Relaxed structures: F-43m BeTe(100) on F-43m ZnTe(100)

10 cells of BeTe(100) on 8 of ZnTe(100), with [02-1] along [001]; the film is strained by −3.6% and −3.6% in the plane and +3.0% along its normal. The learned potential PET-MAD placed the film on the substrate, for up to three pairs of terminations. DFT then relaxed up to 6 Å on each side of the interface, with the rest of the substrate held and the rest of the film rigid, and the same atoms of each slab alone.

The interface (Be70Te118Zn48), relaxed in r2SCAN+rVV10:
236
Lattice="8.606 8.606 0 -8.606 8.606 0 0 0 53.76" pbc="T T F"
Zn -0.003 0.006 7.222
Zn -4.306 4.308 7.222
Zn 4.3 4.308 7.222
Zn -0.003 8.611 7.222
Te 0.002 2.439 7.27
Te 0.004 6.177 7.266
Te -4.301 6.742 7.27
Te 4.305 6.742 7.27
Te -4.299 10.48 7.266
Te 4.307 10.48 7.266
Te 0.002 11.045 7.27
Te 0.004 14.783 7.266
Zn -2.15 2.154 8.861
Zn -6.452 6.457 8.861
Zn -2.147 6.455 8.859
Zn 2.153 6.457 8.861
Zn -6.45 10.758 8.859
Zn -2.15 10.76 8.861
Zn 2.155 10.758 8.859
Zn -2.148 15.061 8.859
Te -2.165 4.304 10.397
Te 2.165 4.303 10.396
Te -6.468 8.607 10.397
Te -2.138 8.606 10.396
Te 2.138 8.607 10.397
Te 6.468 8.606 10.396
Te -2.165 12.911 10.397
Te 2.165 12.909 10.396
Zn 0 0 11.921
Zn -4.303 4.303 11.921
Zn 0 4.303 11.921
Zn 4.303 4.303 11.921
Zn -4.303 8.606 11.921
Zn 0 8.606 11.921
Zn 4.303 8.606 11.921
Zn 0 12.909 11.921
Te 0 2.151 13.443
Te -4.303 6.455 13.443
Te 0 6.455 13.443
Te 4.303 6.455 13.443
Te -4.303 10.758 13.443
Te 0 10.758 13.443
Te 4.303 10.758 13.443
Te 0 15.06 13.443
Zn -2.151 2.151 14.964
Zn 2.151 2.151 14.964
Zn -6.455 6.455 14.964
Zn -2.152 6.455 14.964
Zn 2.151 6.455 14.964
Zn 6.455 6.455 14.964
Zn -2.151 10.758 14.964
Zn 2.151 10.758 14.964
Te -2.151 4.303 16.485
Te 2.151 4.303 16.485
Te -6.455 8.606 16.485
Te -2.152 8.606 16.485
Te 2.152 8.606 16.485
Te 6.455 8.606 16.485
Te -2.152 12.909 16.485
Te 2.152 12.909 16.485
Zn 0 0 18.007
Zn -4.303 4.303 18.007
Zn 0 4.303 18.007
Zn 4.303 4.303 18.007
Zn -4.303 8.606 18.007
Zn 0 8.606 18.007
Zn 4.303 8.606 18.007
Zn 0 12.909 18.007
Te 0.019 2.17 19.477
Te 0.008 6.447 19.523
Te -4.318 6.459 19.529
Te 4.304 6.462 19.534
Te -4.264 10.741 19.526
Te -0.023 10.767 19.534
Te 4.251 10.751 19.521
Te -0.013 15.032 19.493
Zn -2.148 2.204 20.946
Zn -2.15 6.496 21.039
Zn -6.442 10.73 21.002
Zn 2.105 14.971 21.038
Zn 2.149 6.435 21.076
Zn -2.139 10.778 21.126
Zn 2.095 10.753 21.093
Zn -2.124 15.004 21.054
Te -6.81 8.56 22.518
Te 6.716 8.655 22.48
Te 2.487 4.242 22.593
Te -2.366 4.308 22.556
Te -1.937 8.589 22.699
Te 1.845 8.589 22.681
Zn 4.283 8.643 22.664
Te -2.376 12.925 22.697
Te 2.378 12.886 22.674
Zn -4.381 8.577 22.816
Zn 0.06 4.323 22.886
Zn 0.004 12.675 23.39
Te -0.456 10.959 25.82
Te -3.895 4.139 25.892
Te 1.222 5.939 25.872
Te 6.425 7.476 25.906
Te -5.391 9.608 25.933
Be 2.518 5.26 27.622
Be 0.896 10.424 27.613
Be -1.708 11.719 27.602
Be -2.623 3.553 27.674
Be -0.025 6.554 27.673
Be 5.218 8.217 27.675
Be -4.256 8.729 27.692
Be -6.821 9.993 27.656
Be 3.495 13.41 27.683
Be -0.885 15.582 27.689
Te 2.139 3.33 28.984
Te -1.299 5.039 28.996
Te 3.854 6.744 28.959
Te -4.726 6.774 28.974
Te -8.146 8.482 28.953
Te 0.437 8.501 28.972
Te -2.957 10.22 29
Te 5.619 10.184 28.971
Te 2.157 11.92 28.977
Te -1.268 13.623 28.978
Be -3.001 5.929 30.448
Be 5.578 5.865 30.419
Be -6.457 7.598 30.439
Be 2.169 7.638 30.435
Be 7.351 9.361 30.431
Be 3.878 11.02 30.429
Be -4.712 11.097 30.429
Be 0.418 4.158 30.454
Be -1.274 9.329 30.465
Be 0.452 12.791 30.453
Te -0.422 2.45 31.898
Te -3.868 4.171 31.863
Te 1.296 5.901 31.872
Te -2.14 7.621 31.897
Te 6.465 7.611 31.854
Te -5.581 9.345 31.862
Te 3.021 9.334 31.891
Te -0.414 11.063 31.889
Te -3.864 12.783 31.892
Te 1.301 14.504 31.892
Be 1.301 1.594 33.326
Be -2.142 3.315 33.326
Be 3.022 5.036 33.326
Be -0.421 6.758 33.326
Be -3.863 8.479 33.326
Be 4.743 8.479 33.326
Be 1.301 10.2 33.326
Be -2.142 11.921 33.326
Be 3.022 13.642 33.326
Be -0.42 15.364 33.326
Te 2.161 3.315 34.779
Te -1.281 5.036 34.779
Te -4.723 6.758 34.779
Te 3.882 6.758 34.779
Te -8.166 8.479 34.779
Te 0.44 8.479 34.779
Te -3.002 10.2 34.779
Te 5.604 10.2 34.779
Te 2.161 11.921 34.779
Te -1.281 13.642 34.779
Be 0.44 4.176 36.232
Be -3.002 5.897 36.232
Be 5.604 5.897 36.232
Be -6.445 7.618 36.232
Be 2.161 7.618 36.232
Be -1.281 9.339 36.232
Be 7.325 9.339 36.232
Be -4.723 11.06 36.232
Be 3.882 11.06 36.232
Be 0.44 12.782 36.232
Te -0.421 2.454 37.685
Te -3.863 4.176 37.685
Te 1.301 5.897 37.685
Te -2.142 7.618 37.685
Te 6.464 7.618 37.685
Te -5.584 9.339 37.685
Te 3.022 9.339 37.685
Te -0.42 11.061 37.685
Te -3.863 12.782 37.685
Te 1.301 14.503 37.685
Be 1.301 1.594 39.138
Be -2.142 3.315 39.138
Be 3.022 5.036 39.138
Be -0.421 6.758 39.138
Be -3.863 8.479 39.138
Be 4.743 8.479 39.138
Be 1.301 10.2 39.138
Be -2.142 11.921 39.138
Be 3.022 13.642 39.138
Be -0.42 15.364 39.138
Te 2.161 3.315 40.591
Te -1.281 5.036 40.591
Te -4.723 6.758 40.591
Te 3.882 6.758 40.591
Te -8.166 8.479 40.591
Te 0.44 8.479 40.591
Te -3.002 10.2 40.591
Te 5.604 10.2 40.591
Te 2.161 11.921 40.591
Te -1.281 13.642 40.591
Be 0.416 4.189 42.039
Be -2.976 5.883 42.038
Be 5.579 5.91 42.039
Be -6.469 7.631 42.039
Be 2.187 7.605 42.038
Be 7.351 9.326 42.038
Be -1.306 9.352 42.039
Be -4.697 11.047 42.038
Be 3.858 11.073 42.039
Be 0.466 12.768 42.038
Te -0.419 2.453 43.501
Te -3.861 4.175 43.503
Te 1.302 5.896 43.503
Te -2.141 7.617 43.501
Te 6.466 7.618 43.503
Te -5.582 9.339 43.503
Te 3.023 9.338 43.501
Te -0.419 11.06 43.503
Te -3.862 12.78 43.501
Te 1.302 14.502 43.501
Be 1.533 2.055 44.815
Be -2.374 2.845 44.813
Be 2.789 4.566 44.813
Be -5.352 5.497 44.815
Be -0.188 7.218 44.815
Be -4.095 8.009 44.813
Be 4.975 8.94 44.815
Be 1.068 9.73 44.813
Be -1.91 12.382 44.815
Be -0.653 14.893 44.813
Te 2.16 3.311 46.602
Te -4.724 6.754 46.602
Te 0.439 8.475 46.602
Te 5.603 10.196 46.602
Te -1.282 13.638 46.602
